Relaxed structures: P4/nmm AgLaOS(001) on I-4 ZnGa2Te4(001)

4 cells of AgLaOS(001) on 2 of ZnGa2Te4(001), with [110] along [100]; the film is strained by +4.3% and +4.3% in the plane and −5.1% along its normal. The learned potential PET-MAD placed the film on the substrate, for up to three pairs of terminations. DFT then relaxed up to 6 Å on each side of the interface, with the rest of the substrate held and the rest of the film rigid, and the same atoms of each slab alone.

The interface (16 Ag, 16 Ga, 16 La, 16 O, 16 S, 32 Te and 8 Zn atoms), relaxed in r2SCAN+rVV10:
120
Lattice="5.9775 0 0 0 11.9549 0 0 0 56" pbc="T T F"
Ga 2.895 11.887 7.538
Te 1.328 1.666 9.314
Te 4.63 10.312 9.304
Te 4.006 4.975 9.379
Te 1.985 6.967 9.376
Ga 5.97 0.007 10.85
Zn 3.096 8.971 10.944
Zn 2.878 2.99 10.951
Ga 0.003 5.982 10.969
Te 4.394 1.435 12.458
Te 1.575 10.527 12.451
Te 1.542 4.595 12.58
Te 4.434 7.367 12.573
Ga 0 2.989 13.918
Ga 0 8.966 13.918
Te 1.596 1.409 15.297
Te 4.381 4.569 15.297
Te 1.596 7.386 15.297
Te 4.381 10.546 15.297
Zn 0 0 16.874
Ga 2.989 2.989 16.874
Zn 0 5.978 16.874
Ga 2.989 8.966 16.874
Te 4.569 1.596 18.451
Te 1.409 4.381 18.451
Te 4.569 7.574 18.451
Te 1.409 10.359 18.451
Ga 2.989 0 19.83
Ga 2.989 5.978 19.83
Te 1.393 1.58 21.208
Te 4.585 4.397 21.208
Te 1.393 7.558 21.208
Te 4.585 10.375 21.208
Ga 0 0 22.785
Zn 2.989 2.989 22.785
Ga 0 5.978 22.785
Zn 2.989 8.966 22.785
Te 4.397 1.393 24.363
Te 1.58 4.585 24.363
Te 4.397 7.37 24.363
Te 1.58 10.562 24.363
Ga 0 2.989 25.741
Ga 0 8.966 25.741
Te 1.606 1.431 27.129
Te 4.369 4.556 27.129
Te 1.608 7.353 27.073
Te 4.357 10.522 27.108
Zn 5.878 0.105 28.643
Zn 0.053 5.93 28.64
Ga 2.927 8.963 28.678
Ga 3.06 2.936 28.76
Te 1.412 10.474 30.145
Te 4.495 7.437 30.224
Te 4.482 1.482 30.34
Te 1.464 4.42 30.277
Ga 3.011 5.894 31.798
Ag 2.661 0.236 32.016
Ag 5.929 9.027 32.061
Ag 5.885 3.048 32.182
Ag 2.914 9.324 32.286
S 1.692 7.239 33.146
S 4.276 4.754 33.283
S 1.387 1.606 33.637
S 4.582 10.574 33.57
La 4.41 1.579 34.979
La 1.457 4.548 34.999
La 4.396 7.575 35.022
La 1.393 10.637 35.039
O 5.879 3.108 36.119
O 5.921 6.082 36.098
O 5.935 9.048 36.138
O 2.896 9.052 36.133
O 2.922 0.106 36.175
O 5.889 0.105 36.224
O 2.943 3.108 36.168
O 2.923 6.076 36.154
La 1.423 1.599 37.294
La 4.412 4.588 37.294
La 1.423 7.577 37.294
La 4.412 10.565 37.294
S 4.413 1.591 38.785
S 1.424 4.58 38.785
S 4.413 7.569 38.785
S 1.424 10.557 38.785
Ag 2.918 0.102 40.426
Ag 5.904 0.103 40.422
Ag 2.915 3.092 40.422
Ag 5.907 3.091 40.426
Ag 2.918 6.08 40.426
Ag 5.904 6.08 40.422
Ag 2.915 9.069 40.422
Ag 5.907 9.068 40.426
S 1.425 1.592 42.064
S 4.414 4.58 42.064
S 1.425 7.569 42.064
S 4.414 10.558 42.064
La 4.41 1.597 43.565
La 1.422 4.585 43.565
La 4.41 7.574 43.565
La 1.422 10.563 43.565
O 2.913 0.101 44.698
O 5.904 0.1 44.732
O 2.915 3.089 44.732
O 5.902 3.09 44.698
O 2.913 6.079 44.698
O 5.904 6.077 44.732
O 2.915 9.066 44.732
O 5.902 9.068 44.698
La 1.423 1.599 45.821
La 4.412 4.588 45.821
La 1.423 7.576 45.821
La 4.412 10.565 45.821
S 4.409 1.581 47.478
S 1.42 4.569 47.478
S 4.409 7.558 47.478
S 1.42 10.547 47.478
Ag 5.904 0.087 48.505
Ag 2.916 3.076 48.505
Ag 5.904 6.065 48.505
Ag 2.916 9.053 48.505

The strained slab of P4/nmm AgLaOS(001) alone (16 Ag, 16 La, 16 O and 16 S atoms), relaxed in r2SCAN+rVV10:
64
Lattice="5.9775 0 0 0 11.9549 0 0 0 30.24" pbc="T T F"
Ag 2.795 0.211 7.011
Ag 5.76 3.193 7.143
Ag 0.124 8.975 7.057
Ag 3.159 9.207 7.19
S 4.809 10.943 7.265
S 1.689 7.454 7.901
S 1.359 1.675 8.133
S 4.337 4.669 8.329
La 4.415 1.678 9.716
La 1.46 4.57 9.668
La 4.413 7.452 9.722
La 1.391 10.585 9.752
O 2.93 0.09 10.794
O 5.88 0.085 10.842
O 2.933 9.082 10.802
O 5.892 9.074 10.787
O 2.913 3.081 10.912
O 5.934 3.075 10.888
O 2.914 6.083 10.89
O 5.957 6.094 10.878
La 1.43 1.594 11.993
La 4.418 4.583 11.993
La 1.43 7.572 11.993
La 4.418 10.56 11.993
S 4.419 1.586 13.484
S 1.43 4.575 13.484
S 4.419 7.564 13.484
S 1.43 10.552 13.484
Ag 2.925 0.097 15.125
Ag 5.91 0.098 15.121
Ag 2.922 3.087 15.121
Ag 5.913 3.086 15.125
Ag 2.925 6.074 15.125
Ag 5.91 6.075 15.121
Ag 2.922 9.064 15.121
Ag 5.913 9.063 15.125
S 1.432 1.587 16.763
S 4.421 4.575 16.763
S 1.432 7.564 16.763
S 4.421 10.553 16.763
La 4.417 1.592 18.264
La 1.428 4.58 18.264
La 4.417 7.569 18.264
La 1.428 10.558 18.264
O 2.92 0.096 19.397
O 5.91 0.095 19.431
O 2.922 3.083 19.431
O 5.908 3.085 19.397
O 2.92 6.074 19.397
O 5.91 6.072 19.431
O 2.922 9.061 19.431
O 5.908 9.062 19.397
La 1.429 1.594 20.52
La 4.418 4.582 20.52
La 1.429 7.571 20.52
La 4.418 10.56 20.52
S 4.415 1.575 22.177
S 1.427 4.564 22.177
S 4.415 7.553 22.177
S 1.427 10.542 22.177
Ag 5.911 0.082 23.204
Ag 2.922 3.071 23.204
Ag 5.911 6.06 23.204
Ag 2.922 9.048 23.204
